Relaxed structures: I4/mmm In(110) on Pnma NiSi(011)

6 cells of In(110) on 2 of NiSi(011), with [1-11] along [01-1]; the film is strained by +2.6% and −2.4% in the plane and +0.3% along its normal. The learned potential PET-MAD placed the film on the substrate, for up to three pairs of terminations. DFT then relaxed up to 6 Å on each side of the interface, with the rest of the substrate held and the rest of the film rigid, and the same atoms of each slab alone.

The interface (In30Ni40Si40), relaxed in r2SCAN+rVV10:
110
Lattice="0 6.486 0 -10.218 0 0 0 0 38.4" pbc="T T F"
Si -9.343 1.439 7.061
Si -4.234 1.439 7.061
Si -8.537 4.678 7.052
Si -3.428 4.678 7.052
Ni -7.664 0.145 7.784
Ni -2.555 0.145 7.784
Ni -5.11 3.39 7.783
Ni -0.001 3.39 7.783
Ni -7.732 2.756 8.03
Ni -2.623 2.756 8.03
Ni -10.148 5.998 8.023
Ni -5.039 5.998 8.023
Si -6.041 1.446 8.706
Si -0.932 1.446 8.706
Si -6.731 4.692 8.703
Si -1.622 4.692 8.703
Si -9.281 2.918 9.768
Si -4.172 2.918 9.768
Si -8.6 6.159 9.767
Si -3.491 6.159 9.767
Ni -7.611 1.607 10.501
Ni -2.502 1.607 10.501
Ni -5.161 4.851 10.502
Ni -0.052 4.851 10.502
Ni -10.191 1.036 10.828
Ni -5.082 1.036 10.828
Ni -7.689 4.28 10.832
Ni -2.58 4.28 10.832
Si -6.03 2.966 11.613
Si -0.921 2.966 11.613
Si -6.741 6.21 11.611
Si -1.632 6.21 11.611
Si -8.578 1.331 12.554
Si -3.469 1.331 12.554
Si -9.304 4.574 12.554
Si -4.195 4.574 12.554
Ni -5.15 0.033 13.33
Ni -0.041 0.033 13.33
Ni -7.622 3.276 13.33
Ni -2.513 3.276 13.33
Ni -10.177 2.69 13.681
Ni -5.068 2.69 13.681
Ni -7.705 5.933 13.681
Ni -2.595 5.933 13.681
Si -6.749 1.392 14.457
Si -1.64 1.392 14.457
Si -6.023 4.635 14.457
Si -0.914 4.635 14.457
Si -8.579 3.026 15.424
Si -3.471 3.026 15.423
Si -9.302 6.269 15.424
Si -4.192 6.269 15.423
Ni -5.145 1.721 16.201
Ni -0.037 1.721 16.203
Ni -7.626 4.963 16.203
Ni -2.518 4.964 16.201
Ni -7.704 1.141 16.533
Ni -2.594 1.141 16.532
Ni -10.177 4.385 16.533
Ni -5.069 4.384 16.532
Si -6.747 3.076 17.32
Si -1.638 3.079 17.318
Si -6.025 6.321 17.318
Si -0.916 6.32 17.32
Si -9.306 1.432 18.313
Si -4.193 1.435 18.312
Si -8.574 4.675 18.314
Si -3.471 4.678 18.312
Ni -7.574 0.129 19.039
Ni -2.465 0.131 19.041
Ni -5.198 3.374 19.042
Ni -0.088 3.372 19.038
Ni -7.706 2.76 19.36
Ni -2.597 2.766 19.356
Ni -10.174 6.003 19.358
Ni -5.066 6.01 19.357
Si -5.999 1.495 20.215
Si -0.905 1.499 20.227
Si -6.758 4.742 20.229
Si -1.663 4.738 20.213
In -3.519 0.472 21.43
In -8.63 0.629 21.387
In -4.144 3.717 21.428
In -9.252 3.871 21.389
In -6.085 1.646 23.074
In -1.084 1.71 23.086
In -1.581 4.894 23.07
In -6.576 4.95 23.09
In -8.624 2.83 24.182
In -9.254 6.072 24.177
In -3.647 2.964 24.435
In -4.022 6.206 24.444
In -8.966 1.135 26.757
In -5.56 1.135 26.757
In -2.154 1.135 26.757
In -8.966 4.378 26.757
In -5.56 4.378 26.757
In -2.154 4.378 26.757
In -7.262 2.751 29.098
In -3.856 2.751 29.098
In -0.45 2.751 29.098
In -7.262 5.994 29.098
In -3.856 5.994 29.098
In -0.45 5.994 29.098
In -8.964 1.133 31.44
In -5.558 1.133 31.44
In -2.153 1.133 31.44
In -8.964 4.377 31.44
In -5.558 4.377 31.44
In -2.153 4.377 31.44

The strained slab of I4/mmm In(110) alone (In30), relaxed in r2SCAN+rVV10:
30
Lattice="0 6.486 0 -10.218 0 0 0 0 22.4" pbc="T T F"
In -8.971 0.999 6.465
In -5.571 0.988 6.466
In -2.163 0.986 6.463
In -8.972 4.242 6.462
In -5.571 4.231 6.47
In -2.155 4.229 6.464
In -7.275 2.696 8.846
In -3.863 2.678 8.841
In -0.46 2.682 8.842
In -7.273 5.938 8.846
In -3.862 5.92 8.842
In -0.458 5.926 8.842
In -8.974 1.215 11.205
In -5.568 1.215 11.205
In -2.162 1.215 11.205
In -8.974 4.458 11.205
In -5.568 4.458 11.205
In -2.162 4.458 11.205
In -7.27 2.831 13.546
In -3.864 2.831 13.546
In -0.458 2.831 13.546
In -7.27 6.074 13.546
In -3.864 6.074 13.546
In -0.458 6.074 13.546
In -8.973 1.213 15.888
In -5.567 1.213 15.888
In -2.161 1.213 15.888
In -8.973 4.457 15.888
In -5.567 4.457 15.888
In -2.161 4.457 15.888
